Relaxed surfaces of ErCo3Si2 (P63/mmc)

Miller indices refer to the conventional cell with roughly a = 9.0 Å, c = 6.8 Å. A slab's termination, or an adsorbate's site, needn't be the most stable one. Unless it was free, the lattice is the bulk crystal's, which may come from another functional.

A (11-21) slab (54 Co, 18 Er and 36 Si atoms), relaxed in r2SCAN with the first 40 atoms held:
108
Lattice="11.2472 0 0 0.5625 11.2331 0 0 0 25.9999" pbc="T T F"
Er 6.655 2.764 10.88
Er 3.093 6.508 10.88
Er 10.779 10.252 10.88
Si 11.232 3.387 11.38
Si 7.412 7.309 11.478
Co 3.754 1.775 11.71
Co 9.647 7.38 11.736
Co 2.255 9.252 11.723
Si 3.944 10.79 11.651
Co 5.624 0 11.815
Co 0.281 5.617 11.815
Co 5.905 5.617 11.815
Co 9.555 1.981 11.906
Co 2.163 3.853 11.893
Co 8.055 9.458 11.919
Si 7.866 0.443 11.979
Si 4.397 3.924 12.151
Si 0.578 7.846 12.249
Er 1.031 0.981 12.75
Er 8.717 4.725 12.75
Er 5.155 8.469 12.75
Si 5.444 1.777 13.25
Si 9.732 8.999 13.348
Si 1.789 5.361 13.521
Co 11.415 3.75 13.593
Co 4.023 5.622 13.58
Co 9.915 11.227 13.606
Co 7.686 1.961 13.685
Co 2.343 7.578 13.685
Co 7.967 7.578 13.685
Co 3.956 0.172 13.776
Co 6.018 3.929 13.763
Co 0.663 9.534 13.789
Si 2.898 9.795 13.849
Si 6.201 6.157 14.021
Si 9.928 2.146 14.119
Er 3.093 2.942 14.62
Er 10.779 6.686 14.62
Er 7.217 10.431 14.62
Si 4.109 7.309 15.12
Si 7.652 10.77 7.644
Si 3.386 3.34 7.687
Si 11.077 6.94 7.847
Co 9.457 5.41 8.122
Co 1.858 1.764 8.214
Co 5.554 3.309 8.233
Si 4.271 7.766 8.224
Co 11.295 9.143 8.227
Si 0.339 0.026 8.326
Co 7.247 1.711 8.293
Co 3.791 5.497 8.304
Co 2.049 7.186 8.277
Co 6.027 9.313 8.271
Co 9.83 10.99 8.315
Si 7.716 3.982 8.403
Er 1.038 4.523 8.891
Er 8.639 8.257 8.974
Er 4.524 0.709 9.064
Si 1.942 9.117 9.393
Si 5.63 5.13 9.508
Si 8.94 1.442 9.739
Co 11.157 1.683 9.843
Co 9.438 3.644 9.921
Co 5.776 7.321 9.884
Co 7.84 11.056 9.901
Co 3.848 3.625 9.972
Co 4.12 9.247 9.975
Co 2.431 11.231 10.048
Co 7.781 5.595 10.055
Co 0.385 7.488 10.067
Si 10.043 5.862 10.156
Si 2.075 2.247 10.321
Si 6.366 9.467 10.408
Si 11.003 0.046 15.181
Si 7.604 3.524 15.302
Co 2.013 0.094 15.511
Co 5.881 2.028 15.5
Co 7.905 5.769 15.524
Co 0.398 2.16 15.645
Co 9.81 3.947 15.611
Co 2.453 5.915 15.626
Co 6.29 7.783 15.629
Co 4.43 9.559 15.571
Co 10.13 9.584 15.594
Si 0.806 4.37 15.657
Si 8.531 7.981 15.794
Si 4.204 0.547 15.949
Er 1.579 8.609 16.379
Er 5.1 4.837 16.485
Er 8.621 1.054 16.583
Co 2.329 3.928 17.224
Si 9.532 5.586 17.197
Co 0.527 5.915 17.248
Co 0.212 0.153 17.34
Co 5.933 0.247 17.3
Si 1.937 1.676 17.26
Co 4.138 2.259 17.341
Co 4.286 7.655 17.309
Co 10.147 7.755 17.314
Si 5.934 9.281 17.347
Co 8.184 9.606 17.258
Co 7.935 3.992 17.416
Si 6.354 2.434 17.799
Si 2.75 6.111 17.885
Si 10.372 9.953 17.875
Er 10.896 3.214 18.06
Er 7.227 6.915 18.104
Er 3.583 10.505 18.169

A (11-20) slab (54 Co, 18 Er and 36 Si atoms), relaxed in r2SCAN with the first 36 atoms held:
108
Lattice="6.8106 0 0 0 15.5031 0 0 0 27.3912" pbc="T T F"
Er 1.703 0 12.115
Er 5.108 0 12.115
Co 0.167 2.602 12.115
Co 3.238 2.602 12.115
Er 1.703 5.168 12.115
Er 5.108 5.168 12.115
Co 0 7.752 12.115
Co 3.405 7.752 12.115
Er 1.703 10.335 12.115
Er 5.108 10.335 12.115
Co 3.572 12.901 12.115
Co 6.644 12.901 12.115
Si 5.108 2.652 13.43
Si 1.703 12.852 13.43
Si 5.108 7.564 13.637
Si 1.703 7.939 13.637
Si 1.703 2.464 13.754
Si 5.108 13.039 13.754
Co 0.167 6.451 14.337
Co 3.238 6.451 14.337
Co 3.572 9.052 14.337
Co 6.644 9.052 14.337
Co 3.572 1.301 14.369
Co 6.644 1.301 14.369
Co 0 3.876 14.353
Co 3.405 3.876 14.353
Co 0 11.627 14.353
Co 3.405 11.627 14.353
Co 0.167 14.202 14.369
Co 3.238 14.202 14.369
Si 5.108 5.287 14.952
Si 1.703 10.216 14.952
Si 1.703 0.187 15.069
Si 5.108 15.316 15.069
Si 1.703 5.1 15.276
Si 5.108 10.403 15.276
Er 1.703 2.559 7.565
Er 5.108 12.944 7.565
Co 0 0 7.68
Co 3.405 0 7.68
Co 0.02 5.127 7.676
Co 3.385 5.127 7.676
Er 1.703 7.513 7.744
Er 5.108 7.99 7.744
Co 3.425 10.376 7.676
Co 6.79 10.376 7.676
Er 5.108 2.598 7.901
Er 1.703 12.905 7.901
Si 1.703 0.147 9.097
Si 1.703 4.943 9.122
Si 5.108 5.384 9.084
Si 1.703 10.12 9.084
Si 5.108 10.56 9.122
Si 5.108 15.356 9.097
Co 3.52 1.297 9.885
Co 6.695 1.297 9.885
Co 3.561 3.868 9.877
Co 6.655 3.868 9.877
Co 0.169 6.451 9.887
Co 3.236 6.451 9.887
Co 3.574 9.052 9.887
Co 6.642 9.052 9.887
Co 0.156 11.636 9.877
Co 3.249 11.636 9.877
Co 0.115 14.206 9.885
Co 3.29 14.206 9.885
Si 1.703 2.61 10.441
Si 5.108 12.893 10.441
Si 5.108 7.564 10.602
Si 1.703 7.939 10.602
Si 5.108 2.577 10.877
Si 1.703 12.926 10.877
Er 5.108 2.569 16.475
Er 1.703 12.934 16.475
Co 0 0 16.612
Co 3.405 0 16.612
Er 1.703 2.575 16.607
Co 3.624 5.155 16.613
Co 6.592 5.155 16.613
Er 5.108 7.686 16.559
Er 1.703 7.817 16.559
Co 0.219 10.348 16.613
Co 3.186 10.348 16.613
Er 5.108 12.928 16.607
Si 1.703 5.188 17.795
Si 5.108 10.315 17.795
Si 1.703 0.212 18.244
Si 5.108 15.291 18.244
Si 5.108 5.185 18.431
Si 1.703 10.318 18.431
Co 3.628 1.359 18.77
Co 6.588 1.359 18.77
Co 0.219 3.867 18.812
Co 3.186 3.867 18.812
Co 0.214 6.498 18.8
Co 3.191 6.498 18.8
Co 3.619 9.005 18.8
Co 6.597 9.005 18.8
Co 3.624 11.636 18.812
Co 6.591 11.636 18.812
Co 0.223 14.144 18.77
Co 3.183 14.144 18.77
Si 1.703 2.305 19.444
Si 5.108 2.935 19.363
Si 5.108 7.437 19.417
Si 1.703 8.066 19.417
Si 1.703 12.568 19.363
Si 5.108 13.198 19.444

A (20-21) slab (72 Co, 24 Er and 48 Si atoms), relaxed in r2SCAN with the first 52 atoms held:
144
Lattice="8.9507 0 0 4.4753 15.6723 0 0 0 28.5321" pbc="T T F"
Er 4.475 14.192 11.851
Co 8.951 4.391 12.198
Co 6.729 12.214 12.222
Co 11.173 12.214 12.222
Si 6.114 10.014 12.308
Si 11.787 10.014 12.308
Er 8.951 9.955 12.412
Co 4.475 0 12.693
Co 2.238 7.836 12.693
Co 6.713 7.836 12.693
Er 4.475 5.717 12.973
Si 1.639 5.658 13.077
Si 7.312 5.658 13.077
Co 2.253 3.458 13.164
Co 6.697 3.458 13.164
Co 4.475 11.281 13.187
Er 8.951 1.48 13.535
Si 2.954 1.387 13.698
Si 5.997 1.387 13.698
Co 8.951 7.061 13.717
Co 6.729 14.884 13.741
Co 11.173 14.884 13.741
Er 8.951 12.915 14.096
Si 5.79 12.881 14.155
Si 12.111 12.881 14.155
Co 4.475 2.96 14.377
Co 6.713 10.796 14.377
Co 11.188 10.796 14.377
Si 7.636 8.71 14.599
Si 10.265 8.71 14.599
Er 4.475 8.677 14.658
Co 2.253 6.708 15.013
Co 6.697 6.708 15.013
Co 4.475 14.53 15.037
Si 2.954 4.532 15.057
Si 5.997 4.532 15.057
Er 8.951 4.439 15.219
Co 2.253 2.461 15.59
Co 6.697 2.461 15.59
Co 8.951 10.311 15.567
Si 1.639 0.261 15.677
Si 7.312 0.261 15.677
Er 4.475 0.202 15.781
Co 4.475 5.919 16.061
Co 6.713 13.755 16.061
Co 11.188 13.755 16.061
Er 4.475 11.637 16.342
Si 7.312 11.577 16.446
Si 10.59 11.577 16.446
Co 6.697 9.377 16.532
Co 11.204 9.377 16.532
Co 8.951 1.528 16.556
Si 5.825 12.533 7.799
Si 12.076 12.533 7.799
Co 6.976 14.455 7.793
Co 10.925 14.455 7.793
Co 8.951 6.709 7.998
Er 8.951 12.348 8.118
Si 7.503 8.392 8.266
Si 10.398 8.391 8.266
Co 6.648 10.523 8.379
Co 11.253 10.523 8.379
Co 4.475 2.667 8.625
Er 4.475 8.12 8.575
Si 2.863 4.187 8.792
Si 6.088 4.187 8.792
Co 4.475 14.057 8.842
Co 2.114 6.286 8.934
Co 6.836 6.286 8.934
Er 8.951 4.013 8.976
Co 8.951 9.768 9.38
Co 2.375 2.017 9.456
Co 6.575 2.017 9.456
Si 6.097 15.52 9.537
Er 8.951 15.49 9.537
Si 11.805 15.52 9.537
Co 4.475 5.374 9.846
Co 6.74 13.222 9.831
Co 11.161 13.222 9.831
Er 4.475 11.251 10.157
Co 8.951 1.134 10.346
Co 6.715 8.943 10.365
Co 11.186 8.942 10.365
Si 7.383 11.133 10.355
Si 10.518 11.133 10.355
Si 3.111 6.928 10.816
Si 5.839 6.928 10.816
Er 8.951 6.986 10.75
Co 2.256 4.81 10.994
Co 6.694 4.81 10.994
Co 8.951 12.667 10.995
Si 1.284 2.779 11.242
Si 7.667 2.779 11.242
Er 4.475 2.757 11.321
Co 2.243 0.751 11.63
Co 6.708 0.751 11.63
Co 4.475 8.586 11.649
Si 7.468 14.278 11.694
Si 10.433 14.278 11.694
Er 8.951 7.363 16.929
Co 2.245 5.159 17.105
Co 6.706 5.159 17.105
Si 2.978 7.312 17.1
Si 5.972 7.312 17.1
Co 8.951 13.009 17.099
Er 4.475 3.135 17.414
Si 1.282 3.149 17.51
Si 7.669 3.149 17.51
Co 2.239 1.109 17.774
Co 6.712 1.109 17.774
Co 4.475 8.895 17.812
Si 7.591 14.665 17.924
Si 10.311 14.665 17.924
Er 4.475 14.623 17.991
Co 8.951 4.809 18.427
Si 6.039 10.463 18.383
Si 11.862 10.463 18.383
Co 6.717 12.652 18.383
Co 11.184 12.653 18.383
Er 8.951 10.382 18.529
Co 4.475 0.56 18.885
Co 6.666 8.36 19.059
Co 11.235 8.36 19.059
Er 4.475 5.999 19.157
Si 7.292 6.127 19.162
Si 10.609 6.127 19.162
Co 2.37 3.936 19.292
Co 6.58 3.936 19.292
Co 4.475 11.854 19.386
Er 8.951 1.95 19.751
Co 8.951 7.601 19.787
Co 6.657 15.237 19.814
Co 11.244 15.237 19.814
Si 2.849 1.731 19.954
Si 6.102 1.731 19.954
Co 4.475 3.255 20.091
Er 8.951 13.437 20.172
Co 6.736 11.048 20.367
Co 11.166 11.048 20.367
Si 5.928 13.211 20.469
Si 11.974 13.211 20.469
Er 4.475 9.453 20.608
Si 7.722 9.167 20.912
Si 10.179 9.167 20.912

A (10-11) slab (54 Co, 18 Er and 36 Si atoms), relaxed in r2SCAN with the first 46 atoms held:
108
Lattice="8.9507 0 0 4.4753 10.3184 0 0 0 30.3605" pbc="T T F"
Co 4.475 10.135 11.88
Er 4.475 6.947 12.193
Si 7.429 6.806 12.316
Si 10.472 6.806 12.316
Co 6.729 8.938 12.488
Co 11.173 8.938 12.488
Co 4.475 3.979 12.756
Er 4.475 0.817 13.045
Si 1.639 0.728 13.124
Si 7.312 0.728 13.124
Co 2.238 2.912 13.472
Co 6.713 2.912 13.472
Co 8.951 8.071 13.472
Si 2.836 5.096 13.819
Si 6.114 5.096 13.819
Er 8.951 5.006 13.898
Co 8.951 1.844 14.187
Co 6.729 7.204 14.456
Co 11.173 7.204 14.456
Si 7.429 9.335 14.627
Si 10.472 9.335 14.627
Er 4.475 9.195 14.751
Co 4.475 6.006 15.064
Co 2.253 1.087 15.297
Co 6.697 1.087 15.297
Er 4.475 3.065 15.604
Si 7.636 3.116 15.559
Si 10.265 3.116 15.559
Co 4.475 0 16.03
Co 2.238 5.159 16.03
Co 6.713 5.159 16.03
Si 3.161 7.203 16.501
Si 5.79 7.203 16.501
Er 8.951 7.254 16.456
Co 6.729 9.231 16.763
Co 11.173 9.231 16.763
Co 8.951 4.312 16.996
Er 8.951 1.124 17.309
Si 2.954 0.983 17.433
Si 5.997 0.983 17.433
Co 2.253 3.115 17.604
Co 6.697 3.115 17.604
Co 4.475 8.474 17.873
Si 7.312 5.223 18.241
Si 10.59 5.223 18.241
Er 4.475 5.312 18.162
Si 6.098 6.831 7.903
Si 11.803 6.831 7.903
Er 8.951 6.814 7.978
Co 8.951 9.673 7.997
Co 6.858 8.832 8.548
Co 11.043 8.832 8.548
Si 2.864 0.769 8.59
Si 6.087 0.769 8.59
Er 8.951 0.483 8.718
Co 8.951 3.466 8.671
Co 4.475 7.659 9.127
Co 2.093 2.667 9.416
Co 6.858 2.667 9.416
Si 7.418 4.849 9.446
Si 10.483 4.849 9.446
Er 4.475 4.662 9.576
Co 4.475 1.531 9.97
Co 6.726 6.871 10.161
Co 11.175 6.871 10.161
Si 5.784 8.932 10.471
Si 12.118 8.932 10.471
Er 8.951 8.91 10.567
Co 2.252 0.64 10.895
Co 6.698 0.64 10.895
Co 8.951 5.826 10.889
Si 3.146 2.713 11.385
Si 5.804 2.713 11.385
Er 8.951 2.753 11.359
Co 2.233 4.746 11.628
Co 6.718 4.746 11.628
Co 6.7 7.388 18.548
Co 11.201 7.388 18.548
Co 4.475 2.254 18.612
Si 6.104 9.558 18.996
Er 8.951 9.558 19.026
Si 11.798 9.558 18.996
Co 8.951 6.306 19.307
Co 2.251 1.372 19.585
Co 6.7 1.372 19.585
Si 2.93 3.507 19.719
Si 6.02 3.507 19.719
Er 8.951 3.313 19.859
Co 8.951 0.226 20.238
Co 6.684 5.577 20.404
Co 11.218 5.577 20.404
Si 7.603 7.617 20.553
Si 10.298 7.617 20.553
Er 4.475 7.633 20.827
Co 4.475 4.464 21.142
Co 6.858 9.69 21.162
Co 11.043 9.69 21.162
Er 4.475 1.559 21.508
Si 1.355 1.294 21.72
Si 7.596 1.294 21.72
Co 2.173 3.383 21.76
Co 6.778 3.383 21.76
Co 8.951 8.804 21.866
Er 8.951 5.689 22.304
Co 6.822 7.407 22.527
Co 11.079 7.407 22.527
Si 3 5.363 22.569
Si 5.951 5.363 22.569

A (11-22) slab (72 Co, 24 Er and 48 Si atoms), relaxed in r2SCAN with the first 54 atoms held:
144
Lattice="11.2472 0 0 0 15.5031 0 0 0 25.9872" pbc="T T F"
Co 9.353 1.301 11.582
Co 3.729 6.451 11.582
Co 9.378 9.052 11.563
Co 3.754 14.202 11.563
Er 1.031 0 11.705
Er 6.655 2.584 11.705
Co 3.843 3.876 11.705
Co 9.466 3.876 11.705
Er 1.031 5.168 11.705
Er 6.655 7.752 11.705
Er 1.031 10.335 11.705
Co 3.843 11.627 11.705
Co 9.466 11.627 11.705
Er 6.655 12.919 11.705
Co 3.956 1.301 11.828
Co 9.58 6.451 11.828
Co 3.931 9.052 11.847
Co 9.555 14.202 11.847
Si 5.608 10.403 12.501
Si 11.232 12.852 12.501
Si 11.067 7.939 12.626
Si 5.444 15.316 12.626
Si 10.974 2.464 12.697
Si 5.35 5.287 12.697
Co 1.961 2.602 12.927
Co 7.585 5.15 12.927
Co 7.686 0 13.06
Co 2.062 7.752 13.06
Co 7.787 10.353 13.193
Co 2.163 12.901 13.193
Si 10.021 10.216 13.423
Si 4.397 13.039 13.423
Si 9.928 0.187 13.494
Si 4.304 7.564 13.494
Si 4.139 2.652 13.619
Si 9.763 5.1 13.619
Co 5.816 1.301 14.273
Co 0.193 6.451 14.273
Co 5.791 9.052 14.292
Co 0.168 14.202 14.292
Er 3.093 0 14.415
Er 8.717 2.584 14.415
Co 0.281 3.876 14.415
Co 5.905 3.876 14.415
Er 3.093 5.168 14.415
Er 8.717 7.752 14.415
Er 3.093 10.335 14.415
Co 0.281 11.627 14.415
Co 5.905 11.627 14.415
Er 8.717 12.919 14.415
Co 0.395 9.052 14.538
Co 6.018 14.202 14.538
Co 0.37 1.301 14.557
Co 5.993 6.451 14.557
Co 3.634 0.066 7.866
Co 9.258 7.686 7.866
Si 5.863 0.044 8.034
Si 0.239 7.707 8.034
Co 3.78 10.311 7.99
Si 5.995 10.308 7.96
Si 0.371 12.947 7.96
Co 9.404 12.944 7.99
Si 0.2 2.612 8.166
Si 5.824 5.139 8.166
Co 1.714 1.206 8.932
Er 4.668 2.529 8.934
Er 10.292 5.223 8.934
Co 7.337 6.545 8.932
Er 4.64 7.831 8.944
Er 10.264 15.423 8.944
Co 1.666 9.154 8.97
Er 10.127 10.345 8.976
Er 4.503 12.91 8.976
Co 7.289 14.101 8.97
Co 7.331 3.806 9.146
Co 1.708 3.946 9.146
Co 7.413 9.005 9.111
Co 1.712 11.524 9.053
Co 7.335 11.73 9.053
Co 1.789 14.25 9.111
Co 7.353 1.322 9.191
Co 1.729 6.43 9.191
Si 9.151 2.614 9.712
Si 3.528 5.138 9.712
Si 3.392 0.155 9.978
Si 9.016 7.596 9.978
Si 3.313 10.241 10.061
Si 8.936 13.014 10.061
Co 5.534 10.367 10.225
Co 11.157 12.888 10.225
Co 11.237 7.792 10.353
Co 5.613 15.462 10.353
Co 0.044 2.579 10.461
Co 5.668 5.172 10.461
Si 2.333 2.475 10.701
Si 7.956 5.277 10.701
Si 2.241 7.907 10.777
Si 7.865 15.347 10.777
Si 7.718 10.396 10.872
Si 2.094 12.859 10.872
Si 2.028 2.654 15.232
Si 7.651 5.097 15.232
Si 7.506 0.164 15.343
Si 1.882 7.588 15.343
Si 7.405 10.228 15.403
Si 1.781 13.027 15.403
Co 9.709 10.344 15.655
Co 4.085 12.911 15.655
Co 9.773 0.022 15.772
Co 4.15 7.729 15.772
Co 4.223 2.63 15.884
Co 9.846 5.121 15.884
Si 6.437 2.498 16.051
Si 0.813 5.254 16.051
Si 6.321 7.871 16.286
Si 0.697 15.384 16.286
Si 0.585 10.385 16.4
Si 6.208 12.87 16.4
Co 2.398 1.238 16.918
Co 8.022 6.513 16.918
Co 2.364 9.109 16.896
Co 7.987 14.146 16.896
Co 8.129 8.928 17.044
Co 2.411 11.572 16.962
Co 8.034 11.682 16.962
Co 2.505 14.326 17.044
Co 8.075 1.433 17.129
Er 10.844 2.647 17.117
Co 8.028 3.802 17.067
Co 2.405 3.95 17.067
Er 5.22 5.105 17.117
Co 2.452 6.319 17.129
Er 5.035 10.313 17.139
Er 10.659 12.942 17.139
Er 5.157 0.084 17.172
Er 10.781 7.668 17.172
Si 3.765 7.807 18.037
Si 9.535 10.355 17.961
Si 3.912 12.899 17.961
Si 9.388 15.448 18.037
Co 5.972 2.577 18.126
Co 0.348 5.174 18.126
Si 3.755 2.541 18.153
Si 9.379 5.211 18.153

A (21-31) slab (72 Co, 24 Er and 48 Si atoms), relaxed in r2SCAN with the first 57 atoms held:
144
Lattice="11.2472 0 0 4.6865 15.6104 0 0 0 26.3464" pbc="T T F"
Co 1.781 0.748 11.15
Co 7.404 0.748 11.15
Co 4.124 8.554 11.15
Si 11.794 14.09 11.262
Er 12.278 3.742 11.374
Co 5.791 6.624 11.545
Si 6.366 8.837 11.528
Co 13.973 14.665 11.649
Co 11.642 6.839 11.668
Si 5.608 4.4 11.828
Er 10.779 9.73 11.823
Si 4.96 14.797 11.882
Co 4.317 12.605 11.969
Co 7.787 5.025 12.129
Si 10.021 5.292 12.124
Co 10.117 12.851 12.11
Er 4.593 0.107 12.271
Si 3.944 10.437 12.443
Co 3.843 3.101 12.496
Co 9.466 3.101 12.496
Co 6.186 10.906 12.496
Si 8.428 11.375 12.549
Er 3.093 6.094 12.72
Si 8.912 0.909 12.868
Co 11.146 1.177 12.863
Co 13.502 8.96 12.881
Co 8.055 9.207 13.023
Si 7.412 7.015 13.109
Si 2.077 1.802 13.163
Er 12.841 12.082 13.169
Co 9.647 7.146 13.343
Co 11.977 14.973 13.324
Co 6.581 15.187 13.446
Si 6.006 12.975 13.464
Er 6.655 2.459 13.617
Si 11.825 7.722 13.729
Co 5.905 5.453 13.841
Co 11.528 5.453 13.841
Co 8.248 13.258 13.841
Si 11.232 3.184 13.954
Er 5.155 8.447 14.066
Co 9.915 11.329 14.236
Si 10.49 13.542 14.219
Co 2.163 3.759 14.34
Co 4.519 11.543 14.359
Si 9.732 9.104 14.52
Er 14.903 14.434 14.514
Si 4.397 3.891 14.574
Co 3.754 1.699 14.66
Co 9.555 1.946 14.801
Co 11.911 9.729 14.82
Si 14.145 9.997 14.815
Er 8.717 4.811 14.963
Si 8.068 15.141 15.134
Co 5.624 0 15.187
Co 2.343 7.805 15.187
Co 7.967 7.805 15.187
Si 3.933 13.034 7.69
Co 15.55 15.243 7.779
Si 9.1 3.42 8.072
Co 9.43 5.636 8.216
Co 6.116 13.317 8.204
Si 8.284 13.92 8.334
Er 3.123 8.793 8.366
Si 7.593 9.448 8.507
Co 13.733 11.616 8.587
Co 11.247 3.78 8.693
Co 7.814 11.722 8.66
Er 12.887 14.587 8.661
Si 2.27 4.149 8.848
Co 1.541 2.021 9.028
Co 7.628 2.061 9.034
Si 12.008 10.177 9.023
Si 6.149 15.399 9.001
Co 9.756 9.836 9.119
Er 6.719 4.887 9.193
Si 5.899 0.635 9.41
Co 11.411 8.027 9.403
Co 6.014 8.187 9.429
Co 3.645 0.266 9.513
Si 11.117 5.817 9.635
Er 5.202 11.048 9.709
Co 2.129 6.217 9.815
Si 4.371 6.699 9.776
Co 4.389 13.974 9.827
Co 10.008 14.073 9.8
Er 10.222 1.361 10.082
Si 9.51 11.826 10.117
Co 9.38 4.263 10.231
Co 11.73 12.086 10.177
Si 3.346 2.37 10.291
Co 3.944 4.574 10.333
Er 8.73 7.418 10.419
Si 13.884 12.701 10.516
Co 5.548 2.462 10.642
Co 7.842 10.275 10.667
Si 13.128 8.269 10.786
Co 13.691 10.443 10.75
Er 7.229 13.426 10.923
Si 7.742 2.989 11.049
Si 7.891 0.462 15.195
Er 7.2 10.805 15.381
Co 6.369 13.679 15.549
Si 1.777 5.608 15.575
Co 4.04 5.88 15.578
Co 12.199 13.925 15.699
Er 0.971 1.15 15.835
Si 6.254 6.494 15.802
Si 11.518 11.733 15.764
Co 11.393 4.002 16.049
Co 13.776 11.887 15.997
Co 6.021 4.29 16.133
Si 5.395 2.054 16.207
Er 10.718 7.187 16.345
Co 7.645 2.332 16.486
Co 4.432 10.15 16.486
Si 4.668 12.389 16.54
Co 10.042 10.126 16.586
Si 4.051 7.886 16.665
Co 9.44 0.354 16.808
Er 9.197 13.143 16.805
Co 3.904 0.594 17.03
Si 9.822 2.581 16.997
Co 6.276 8.459 17.005
Er 3.168 3.557 17.151
Co 7.977 6.376 17.253
Si 8.457 8.611 17.301
Co 4.745 14.497 17.254
Si 13.82 13.743 17.369
Co 2.446 6.587 17.497
Er 13.017 9.698 17.48
Co 9.798 4.776 17.615
Si 6.977 14.783 17.598
Co 6.576 12.519 17.682
Er 6.773 0.002 17.801
Co 11.939 12.492 17.765
Si 7.609 4.183 17.882
Si 12.021 5.241 17.899
Co 8.18 10.715 18.041
Co 5.739 2.976 18.176
Si 5.906 10.396 18.24
Er 5.332 5.986 18.374
Co 4.371 8.796 18.582
Si 10.312 11.268 18.568
